Relaxed structures from a DFT study of RuCp2 adsorbed on GaN(0001), with NH2 on three in four of the top Ga atoms and NH3 on the rest

They can include metastable forms and reference structures, such as a clean host or a free molecule. Learned potentials proposed many of the starting structures, and made any amorphous part.

A slab (C10Ga48H46N60Ru), relaxed in r2SCAN+rVV10 with the first 57 atoms held:
165
Lattice="11.0056 0 0 -5.5028 9.5311 0 0 0 33" pbc="T T F"
H 1.828 0.011 5
H -0.904 1.588 5
H 1.828 3.165 5
H 7.331 3.188 5
H 4.598 4.766 5
H 7.33 6.342 5
H 1.827 6.365 5
H -0.904 7.942 5
H 1.828 9.52 5
N 7.339 0.003 6.02
N 4.586 1.588 5.954
N 10.085 1.588 6.02
N 1.836 3.18 6.02
N 7.339 3.174 6.02
N -0.917 4.766 5.954
N 4.582 4.766 6.02
N -3.667 6.357 6.02
N 1.836 6.351 6.02
N -0.921 7.942 6.02
N 4.586 7.943 5.954
N -3.667 9.528 6.02
Ga 3.708 0.068 6.603
Ga 0.917 1.588 6.64
Ga 6.341 1.589 6.604
Ga 3.708 3.109 6.603
Ga -1.795 3.245 6.604
Ga 0.839 4.766 6.603
Ga 6.42 4.766 6.64
Ga -1.795 6.286 6.603
Ga 3.708 6.422 6.603
Ga 0.917 7.943 6.64
Ga 6.342 7.943 6.603
Ga 3.708 9.463 6.604
N 3.668 0 8.56
N 9.171 0 8.56
N 0.917 1.589 8.56
N 6.42 1.589 8.56
N -1.834 3.177 8.56
N 3.668 3.177 8.56
N 0.917 4.766 8.56
N 6.42 4.766 8.56
N -1.834 6.354 8.56
N 3.668 6.354 8.56
N -4.586 7.943 8.56
N 0.917 7.943 8.56
Ga 1.834 0 9.198
Ga 7.337 0 9.198
Ga -0.917 1.589 9.198
Ga 4.586 1.589 9.198
Ga 1.834 3.177 9.198
Ga 7.337 3.177 9.198
Ga -0.917 4.766 9.198
Ga 4.586 4.766 9.198
Ga -3.668 6.354 9.198
Ga 1.834 6.354 9.198
Ga -0.917 7.943 9.198
Ga 4.586 7.943 9.198
N 1.835 0.003 11.144
N -0.912 1.586 11.138
N 4.586 1.587 11.146
N 1.831 3.172 11.136
N 7.337 3.183 11.138
N -0.919 4.766 11.146
N 4.592 4.765 11.136
N 1.832 6.36 11.136
N 7.333 6.354 11.144
N -0.915 7.941 11.144
N 4.588 7.944 11.146
N 1.83 9.529 11.137
Ga 9.164 0.004 11.782
Ga 0.917 1.587 11.804
Ga 6.427 1.593 11.782
Ga 3.665 3.182 11.777
Ga 9.171 3.169 11.782
Ga 0.923 4.767 11.776
Ga 6.421 4.766 11.804
Ga 3.667 6.349 11.777
Ga -1.84 6.356 11.79
Ga -4.582 7.947 11.793
Ga 0.918 7.944 11.802
Ga -1.834 9.527 11.79
N 9.156 0.005 13.722
N 0.918 1.585 13.743
N 6.432 1.599 13.723
N 3.663 3.186 13.715
N 9.175 3.163 13.723
N 0.927 4.767 13.714
N 6.422 4.767 13.744
N 3.666 6.345 13.715
N -1.845 6.352 13.743
N 0.918 7.944 13.739
N -4.584 7.954 13.748
N -1.826 9.527 13.743
Ga 4.592 1.603 14.286
Ga -0.909 4.757 14.284
Ga 4.57 7.941 14.288
Ga 1.845 0.014 14.408
Ga 7.324 0.002 14.4
Ga 10.094 1.575 14.397
Ga 1.831 3.179 14.391
Ga 7.346 3.187 14.397
Ga 4.585 4.763 14.394
Ga 1.839 6.354 14.391
Ga 7.321 6.355 14.405
Ga -0.908 7.931 14.396
N 7.178 0.075 16.313
N 1.987 0.161 16.311
N 10.106 1.401 16.307
N 4.642 1.696 16.278
N 1.737 3.193 16.306
N 7.474 3.259 16.314
N -0.858 4.652 16.272
N 4.614 4.669 16.307
N 1.887 6.434 16.304
N 7.123 6.398 16.31
N -0.85 7.739 16.295
N 4.459 7.939 16.279
H 4.687 2.7 16.54
H -0.011 4.11 16.526
H 3.563 7.483 16.541
H 5.483 1.182 16.592
H 1.851 2.214 16.581
H -1.718 4.172 16.583
H 5.408 5.248 16.592
H 0.975 6.828 16.555
H 4.49 8.925 16.589
H 8.042 0.434 16.711
H 3.785 1.282 16.652
H -0.067 1.845 16.686
H 9.348 1.945 16.711
H 7.345 2.321 16.685
H 2.561 3.643 16.695
H 6.675 3.768 16.683
H 3.815 5.16 16.699
H 1.857 5.502 16.707
H -0.79 5.586 16.682
H -3.661 7.304 16.704
H 5.241 7.399 16.656
H -1.742 7.458 16.682
H 1.628 8.659 16.68
H -2.846 9.049 16.714
H 1.122 0.088 16.835
H 7.628 5.69 16.833
H -0.513 8.533 16.827
H 8.767 3.205 18.597
H 0.476 3.302 18.574
H 0.31 6.974 18.718
H -2.398 6.855 18.765
C -0.159 3.258 19.448
C -1.588 3.201 19.46
C -1.74 6.832 19.621
C -0.311 6.892 19.598
Ru -0.938 5.006 20.498
C 8.989 3.142 20.821
C 0.293 3.234 20.803
C 0.151 6.839 20.948
C -2.159 6.742 20.984
H 1.321 3.262 21.128
H 7.967 3.087 21.161
H -3.179 6.687 21.331
H 1.182 6.87 21.265
C -0.854 3.163 21.652
C -0.989 6.747 21.804
H -0.844 3.128 22.73
H -0.971 6.695 22.881

A slab (C10Ga48H46N60Ru), relaxed in r2SCAN+rVV10 with the first 57 atoms held:
165
Lattice="11.0056 0 0 -5.5028 9.5311 0 0 0 33" pbc="T T F"
H 1.828 0.011 5
H -0.904 1.588 5
H 1.828 3.165 5
H 7.331 3.188 5
H 4.598 4.766 5
H 7.33 6.342 5
H 1.827 6.365 5
H -0.904 7.942 5
H 1.828 9.52 5
N 7.339 0.003 6.02
N 4.586 1.588 5.954
N 10.085 1.588 6.02
N 1.836 3.18 6.02
N 7.339 3.174 6.02
N -0.917 4.766 5.954
N 4.582 4.766 6.02
N -3.667 6.357 6.02
N 1.836 6.351 6.02
N -0.921 7.942 6.02
N 4.586 7.943 5.954
N -3.667 9.528 6.02
Ga 3.708 0.068 6.603
Ga 0.917 1.588 6.64
Ga 6.341 1.589 6.604
Ga 3.708 3.109 6.603
Ga -1.795 3.245 6.604
Ga 0.839 4.766 6.603
Ga 6.42 4.766 6.64
Ga -1.795 6.286 6.603
Ga 3.708 6.422 6.603
Ga 0.917 7.943 6.64
Ga 6.342 7.943 6.603
Ga 3.708 9.463 6.604
N 3.668 0 8.56
N 9.171 0 8.56
N 0.917 1.589 8.56
N 6.42 1.589 8.56
N -1.834 3.177 8.56
N 3.668 3.177 8.56
N 0.917 4.766 8.56
N 6.42 4.766 8.56
N -1.834 6.354 8.56
N 3.668 6.354 8.56
N -4.586 7.943 8.56
N 0.917 7.943 8.56
Ga 1.834 0 9.198
Ga 7.337 0 9.198
Ga -0.917 1.589 9.198
Ga 4.586 1.589 9.198
Ga 1.834 3.177 9.198
Ga 7.337 3.177 9.198
Ga -0.917 4.766 9.198
Ga 4.586 4.766 9.198
Ga -3.668 6.354 9.198
Ga 1.834 6.354 9.198
Ga -0.917 7.943 9.198
Ga 4.586 7.943 9.198
N 1.835 0.003 11.144
N -0.912 1.586 11.138
N 4.586 1.587 11.146
N 1.83 3.172 11.136
N 7.337 3.183 11.138
N -0.919 4.766 11.146
N 4.593 4.765 11.136
N 1.832 6.36 11.136
N 7.333 6.354 11.144
N -0.916 7.94 11.144
N 4.587 7.944 11.146
N 1.83 9.529 11.137
Ga 9.164 0.004 11.782
Ga 0.917 1.587 11.804
Ga 6.427 1.593 11.782
Ga 3.665 3.182 11.776
Ga 9.171 3.17 11.782
Ga 0.923 4.767 11.776
Ga 6.421 4.766 11.805
Ga 3.667 6.349 11.777
Ga -1.84 6.356 11.791
Ga -4.582 7.947 11.793
Ga 0.917 7.944 11.801
Ga -1.834 9.526 11.791
N 9.156 0.004 13.724
N 0.916 1.586 13.743
N 6.431 1.599 13.723
N 3.664 3.186 13.713
N 9.174 3.163 13.723
N 0.927 4.768 13.713
N 6.422 4.768 13.744
N 3.665 6.346 13.715
N -1.844 6.35 13.745
N 0.916 7.945 13.74
N -4.584 7.954 13.747
N -1.827 9.525 13.745
Ga 4.591 1.603 14.287
Ga -0.907 4.754 14.287
Ga 4.571 7.941 14.288
Ga 1.844 0.014 14.408
Ga 7.323 0.003 14.4
Ga 10.091 1.576 14.397
Ga 1.833 3.179 14.39
Ga 7.346 3.188 14.397
Ga 4.585 4.763 14.395
Ga 1.836 6.357 14.39
Ga 7.321 6.357 14.408
Ga -0.908 7.928 14.399
N 7.178 0.07 16.314
N 1.974 0.168 16.311
N 10.111 1.423 16.313
N 4.64 1.694 16.279
N 1.742 3.193 16.302
N 7.468 3.27 16.313
N -0.851 4.661 16.276
N 4.617 4.666 16.307
N 1.898 6.417 16.304
N 7.117 6.403 16.307
N -0.862 7.726 16.302
N 4.46 7.934 16.28
H 4.685 2.698 16.542
H -0.006 4.122 16.548
H 3.568 7.471 16.541
H 5.481 1.18 16.592
H 1.85 2.215 16.581
H -1.712 4.189 16.593
H 5.409 5.248 16.593
H 1 6.812 16.595
H 4.488 8.917 16.597
H 8.039 0.438 16.711
H 3.782 1.281 16.652
H -0.058 1.889 16.652
H 9.358 1.977 16.714
H 7.366 2.333 16.697
H 2.569 3.634 16.696
H 6.649 3.757 16.67
H 3.818 5.151 16.704
H 1.861 5.468 16.667
H -0.784 5.607 16.658
H -3.679 7.3 16.726
H 5.246 7.395 16.652
H -1.779 7.486 16.66
H 1.635 8.654 16.681
H -2.877 9.047 16.729
H 1.1 0.108 16.822
H 7.6 5.689 16.841
H -0.517 8.523 16.825
H 8.187 4.265 18.596
H -1.45 6.617 18.667
H 0.367 2.472 18.778
H 1.689 4.819 18.858
C -2.542 4.825 19.478
C -1.829 6.066 19.515
C 0.612 3.03 19.668
C 1.315 4.273 19.71
Ru -0.673 4.55 20.565
C 8.171 4.449 20.825
C -1.683 6.452 20.884
C 0.301 2.653 21.011
H 7.636 3.563 21.131
C 1.44 4.664 21.078
H -1.193 7.344 21.241
H -0.222 1.76 21.313
H 1.927 5.556 21.44
C -2.304 5.452 21.692
C 0.815 3.662 21.883
H -2.366 5.456 22.769
H 0.746 3.666 22.959

A slab (C10Ga48H46N60Ru), relaxed in r2SCAN+rVV10 with the first 57 atoms held:
165
Lattice="11.0056 0 0 -5.5028 9.5311 0 0 0 33" pbc="T T F"
H 1.828 0.011 5
H -0.904 1.588 5
H 1.828 3.165 5
H 7.331 3.188 5
H 4.598 4.766 5
H 7.33 6.342 5
H 1.827 6.365 5
H -0.904 7.942 5
H 1.828 9.52 5
N 7.339 0.003 6.02
N 4.586 1.588 5.954
N 10.085 1.588 6.02
N 1.836 3.18 6.02
N 7.339 3.174 6.02
N -0.917 4.766 5.954
N 4.582 4.766 6.02
N -3.667 6.357 6.02
N 1.836 6.351 6.02
N -0.921 7.942 6.02
N 4.586 7.943 5.954
N -3.667 9.528 6.02
Ga 3.708 0.068 6.603
Ga 0.917 1.588 6.64
Ga 6.341 1.589 6.604
Ga 3.708 3.109 6.603
Ga -1.795 3.245 6.604
Ga 0.839 4.766 6.603
Ga 6.42 4.766 6.64
Ga -1.795 6.286 6.603
Ga 3.708 6.422 6.603
Ga 0.917 7.943 6.64
Ga 6.342 7.943 6.603
Ga 3.708 9.463 6.604
N 3.668 0 8.56
N 9.171 0 8.56
N 0.917 1.589 8.56
N 6.42 1.589 8.56
N -1.834 3.177 8.56
N 3.668 3.177 8.56
N 0.917 4.766 8.56
N 6.42 4.766 8.56
N -1.834 6.354 8.56
N 3.668 6.354 8.56
N -4.586 7.943 8.56
N 0.917 7.943 8.56
Ga 1.834 0 9.198
Ga 7.337 0 9.198
Ga -0.917 1.589 9.198
Ga 4.586 1.589 9.198
Ga 1.834 3.177 9.198
Ga 7.337 3.177 9.198
Ga -0.917 4.766 9.198
Ga 4.586 4.766 9.198
Ga -3.668 6.354 9.198
Ga 1.834 6.354 9.198
Ga -0.917 7.943 9.198
Ga 4.586 7.943 9.198
N 1.832 0.003 11.139
N -0.911 1.59 11.139
N 4.588 1.589 11.145
N 1.834 3.172 11.139
N 7.335 3.181 11.14
N -0.916 4.766 11.145
N 4.592 4.767 11.139
N 7.337 6.35 11.139
N 1.833 6.358 11.139
N -0.911 7.944 11.139
N 4.587 7.943 11.146
N 1.834 9.527 11.139
Ga 9.171 0.005 11.783
Ga 0.918 1.588 11.804
Ga 6.427 1.588 11.784
Ga 3.669 3.183 11.783
Ga 9.169 3.173 11.783
Ga 0.924 4.764 11.781
Ga 6.421 4.766 11.804
Ga -1.835 6.36 11.782
Ga 3.667 6.35 11.783
Ga -4.579 7.941 11.784
Ga 0.919 7.943 11.802
Ga -1.837 9.528 11.782
N 9.172 0.008 13.726
N 0.919 1.588 13.744
N 6.431 1.586 13.728
N 3.671 3.186 13.727
N 9.168 3.174 13.727
N 0.928 4.762 13.725
N 6.423 4.766 13.746
N 3.665 6.35 13.727
N -1.833 6.364 13.725
N -4.575 7.939 13.727
N 0.921 7.943 13.743
N -1.839 9.528 13.725
Ga 4.589 1.589 14.288
Ga -0.914 4.769 14.285
Ga 4.588 7.943 14.288
Ga 1.834 0.003 14.399
Ga -0.912 1.59 14.398
Ga 1.835 3.173 14.397
Ga 7.338 3.181 14.4
Ga 4.592 4.767 14.401
Ga -3.667 6.35 14.4
Ga 1.835 6.356 14.395
Ga -0.91 7.946 14.394
Ga 1.836 9.527 14.401
N 7.261 0.018 16.318
N 1.896 0.052 16.317
N 10.119 1.5 16.311
N 4.593 1.589 16.288
N 1.769 3.188 16.315
N 7.395 3.232 16.319
N 4.608 4.695 16.318
N -0.919 4.769 16.28
N 1.871 6.41 16.314
N 7.272 6.381 16.318
N -0.908 7.881 16.31
N 4.592 7.947 16.288
H 3.745 1.104 16.612
H 5.439 1.094 16.607
H 1.875 2.23 16.643
H 4.599 2.567 16.61
H -1.768 4.279 16.595
H -0.079 4.278 16.613
H -0.922 5.739 16.621
H 0.982 6.799 16.623
H 3.744 7.466 16.616
H 5.437 7.455 16.609
H 4.599 8.928 16.604
H 1.025 0.453 16.66
H 8.091 0.462 16.701
H 9.315 1.979 16.707
H -0.108 2.06 16.653
H 7.363 2.285 16.689
H 2.599 3.642 16.688
H 6.52 3.629 16.656
H 3.801 5.189 16.692
H 5.387 5.255 16.658
H 7.361 5.429 16.668
H 1.841 5.466 16.693
H -2.889 6.823 16.673
H -1.708 8.401 16.664
H -0.123 8.424 16.664
H -3.64 8.637 16.688
H 1.843 8.593 16.658
H 0.492 3.224 18.595
H 8.789 3.48 18.639
H -1.716 7.15 18.795
H 0.966 6.852 18.901
C -0.14 3.245 19.472
C -1.563 3.386 19.495
C 0.288 6.849 19.742
C -1.132 7.005 19.69
Ru -0.658 5.061 20.563
C 0.312 3.13 20.823
C 9.018 3.36 20.859
C -1.631 6.954 21.027
H 1.337 3.007 21.139
C 0.665 6.7 21.112
H 8 3.44 21.206
H -2.666 7.049 21.321
H 1.669 6.561 21.482
C -0.829 3.201 21.679
C -0.521 6.767 21.906
H -0.819 3.141 22.756
H -0.569 6.691 22.981
